Relaxed surfaces of KZnAs (P63/mmc)

Miller indices refer to the conventional cell with roughly a = 4.2 Å, c = 10.2 Å. A slab's termination, or an adsorbate's site, needn't be the most stable one. Unless it was free, the lattice is the bulk crystal's, which may come from another functional.

A (0001) slab (8 As, 8 K and 8 Zn atoms), relaxed in r2SCAN+rVV10:
24
Lattice="4.1962 0 0 0 7.2681 0 0 0 35.7732" pbc="T T F"
K 0 7.12 8.092
As 2.098 1.213 10.152
Zn 0 2.47 10.179
As 0 4.848 10.45
Zn 2.098 6.021 10.374
K 0 0.045 12.824
K 2.098 3.588 12.831
Zn 0 4.848 15.343
As 2.098 6.058 15.345
Zn 2.098 1.209 15.369
As 0 2.423 15.368
K 2.098 3.644 17.884
K 0 7.258 17.889
As 2.098 1.211 20.405
Zn 0 2.425 20.404
As 0 4.844 20.428
Zn 2.098 6.054 20.431
K 0 0.046 22.942
K 2.098 3.59 22.949
As 2.098 6.054 25.324
Zn 0 4.881 25.399
Zn 2.098 1.164 25.594
As 0 2.421 25.621
K 2.098 3.782 27.681

A (0001) slab (4 As, 4 K and 4 Zn atoms), relaxed in r2SCAN+rVV10 with the first 6 atoms held:
12
Lattice="4.1962 0 0 -2.0981 3.634 0 0 0 33.2466" pbc="T T F"
K 0 0 12.833
Zn 2.098 1.211 15.36
As 0 2.423 15.36
K 0 0 17.887
As 2.098 1.211 20.413
Zn 0 2.423 20.413
K 0 0 7.718
As 2.098 1.211 10.198
Zn 0 2.423 10.258
K 0 0 23.029
As 0 2.423 25.427
Zn 2.098 1.211 25.793

A (0001) slab (4 As, 4 K and 4 Zn atoms), relaxed in r2SCAN+rVV10 with the first 6 atoms held:
12
Lattice="4.1962 0 0 -2.0981 3.634 0 0 0 33.2466" pbc="T T F"
K 0 0 12.833
Zn 2.098 1.211 15.36
As 0 2.423 15.36
K 0 0 17.887
As 2.098 1.211 20.413
Zn 0 2.423 20.413
K 0 0 7.714
As 2.098 1.211 10.211
Zn 0 2.423 10.261
K 0 0 23.022
As 0 2.423 25.417
Zn 2.098 1.211 25.69

A (11-24) slab (14 As, 14 K and 14 Zn atoms), relaxed in r2SCAN+rVV10:
42
Lattice="7.2681 0 0 0 13.1368 0 0 0 25.2449" pbc="T T F"
K 0.1 3.774 7.44
K 7.168 10.342 7.44
As 1.276 0.702 7.612
As 5.992 7.27 7.612
Zn 6.431 0.2 8.289
Zn 0.837 6.768 8.289
K 3.645 2.509 9.29
Zn 5.043 5.84 9.272
K 3.623 9.078 9.29
Zn 2.225 12.408 9.272
As 2.576 5.779 9.438
As 4.692 12.347 9.438
As 6.102 4.405 10.916
As 1.166 10.973 10.916
Zn 1.256 4.447 10.962
Zn 6.012 11.015 10.962
K 0.066 1.231 11.161
K 7.202 7.8 11.161
As 2.476 3.151 12.622
Zn 4.887 3.151 12.622
K 3.634 6.435 12.622
Zn 2.381 9.719 12.622
As 4.792 9.719 12.622
K 3.634 13.003 12.622
K 0.066 5.07 14.083
K 7.202 11.638 14.083
Zn 1.256 1.855 14.283
As 6.102 1.897 14.329
Zn 6.012 8.423 14.283
As 1.166 8.465 14.329
As 2.576 0.523 15.807
As 4.692 7.091 15.807
Zn 5.043 0.462 15.973
K 3.645 3.792 15.955
Zn 2.225 7.03 15.973
K 3.623 10.361 15.955
Zn 6.431 6.102 16.956
Zn 0.837 12.67 16.956
As 1.276 5.6 17.633
As 5.992 12.168 17.633
K 0.1 2.528 17.805
K 7.168 9.096 17.805

A (11-23) slab (24 As, 24 K and 24 Zn atoms), relaxed in r2SCAN+rVV10:
72
Lattice="12.4486 0 0 -4.2434 13.903 0 0 0 26.2457" pbc="T T F"
K 12.335 0.162 7.723
As 6.505 7.107 7.831
As 9.032 0.265 8.061
K 3.813 4.922 8.157
K 1.885 11.881 8.371
Zn 6.922 5.072 8.736
Zn 5.027 12.03 8.809
As 1.382 2.855 8.897
As -0.659 9.877 8.903
K 8.11 9.697 9.02
K 10.023 3.266 9.113
Zn 0.37 4.77 9.621
Zn -1.755 11.718 9.656
Zn 5.371 7.718 9.818
Zn 7.615 0.868 9.901
As 6.831 3.201 10.098
As 4.76 10.13 10.083
K 1.954 8.178 10.332
K 4.061 1.24 10.398
Zn -1.509 8.607 10.742
Zn 0.53 1.679 10.806
As -0.842 6.22 10.925
As -3.077 13.169 10.867
K 8.235 6.373 11.383
K 6.084 13.359 11.49
Zn 3.301 11.097 11.747
As 2.54 13.399 11.725
Zn 5.399 4.135 11.799
As 4.683 6.435 11.752
K 2.048 4.363 12.357
K -0.061 11.318 12.368
As 9.54 9.294 12.607
Zn 8.8 11.579 12.646
As 11.656 2.366 12.686
Zn 10.962 4.665 12.684
K 6.087 9.418 13.094
K 8.202 2.542 13.152
Zn 5.489 0.381 13.599
As 4.749 2.667 13.639
Zn 3.327 7.296 13.562
As 2.633 9.594 13.559
K 1.901 0.642 13.877
K -0.208 7.597 13.888
Zn 8.89 7.825 14.446
Zn 10.988 0.863 14.499
As 9.606 5.526 14.494
As 7.505 12.465 14.521
K 3.962 12.505 14.756
K 6.054 5.587 14.862
As 2.682 5.74 15.321
Zn 1.31 10.282 15.44
As 0.674 12.695 15.378
Zn 3.349 3.354 15.503
K -2.221 10.721 15.848
K -0.114 3.782 15.914
As 7.458 8.76 16.148
As 9.528 1.83 16.162
Zn 6.674 11.093 16.344
Zn 8.917 4.243 16.428
Zn 3.595 0.242 16.59
Zn 1.47 7.191 16.624
K 4.266 8.694 17.133
K 6.179 2.263 17.226
As 2.499 2.083 17.343
As 0.458 9.105 17.348
Zn 5.018 13.834 17.437
Zn 7.366 6.888 17.51
K 12.404 0.079 17.875
K -1.973 7.039 18.088
As 5.257 11.695 18.184
As 7.783 4.853 18.415
K 1.954 11.798 18.523

A (11-22) slab (12 As, 12 K and 12 Zn atoms), relaxed in r2SCAN+rVV10:
36
Lattice="7.2681 0 0 0 10.9431 0 0 0 27.1864" pbc="T T F"
K 7.11 10.832 7.658
As 4.91 2.137 8.477
As 6.07 7.826 8.541
K 7.138 4.454 9.178
Zn 2.801 1.953 9.276
Zn 0.887 7.511 9.386
K 3.665 9.838 9.536
Zn 5.818 1.431 10.572
Zn 5.091 6.979 10.562
As 1.044 1.433 10.678
As 2.621 6.997 10.807
K 3.707 3.962 11.641
K 7.194 9.373 11.789
Zn 2.379 0.674 12.58
As 4.786 0.706 12.625
Zn 1.275 6.178 12.641
As 6.138 6.169 12.587
K 0.02 3.074 13.527
K 3.654 8.513 13.659
Zn 4.909 5.41 14.546
As 2.504 5.419 14.599
As 1.152 10.882 14.561
Zn 6.013 10.913 14.606
K 3.56 2.215 15.397
K 0.073 7.625 15.545
As 6.255 4.591 16.379
As 4.678 10.155 16.508
Zn 1.457 4.609 16.625
Zn 2.184 10.157 16.614
K 0.031 1.749 17.65
Zn 4.521 4.076 17.8
Zn 6.435 9.635 17.911
K 3.504 7.133 18.008
As 2.436 3.762 18.645
As 1.276 9.45 18.709
K 3.476 0.756 19.528
